Relaxed structures from a DFT study of a 3-layer stack of WSe2 in AbA CaC AbA stacking; sites lettered from the bottom, anions in capitals

They can include metastable forms, forms that only their symmetry keeps from distorting, and reference structures, such as a clean host or a free molecule. Many lattices were held, and may come from another functional.

A free-standing sheet (6 Se and 3 W atoms), relaxed in optB86b-vdW:
9
Lattice="2.855 -1.6483 0 2.855 1.6483 0 0 0 31" pbc="T T F"
Se 0 0 7.237
W 1.903 0 8.925
Se 0 0 10.613
Se 3.807 0 13.811
W 0 0 15.5
Se 3.807 0 17.189
Se 0 0 20.387
W 1.903 0 22.075
Se 0 0 23.763
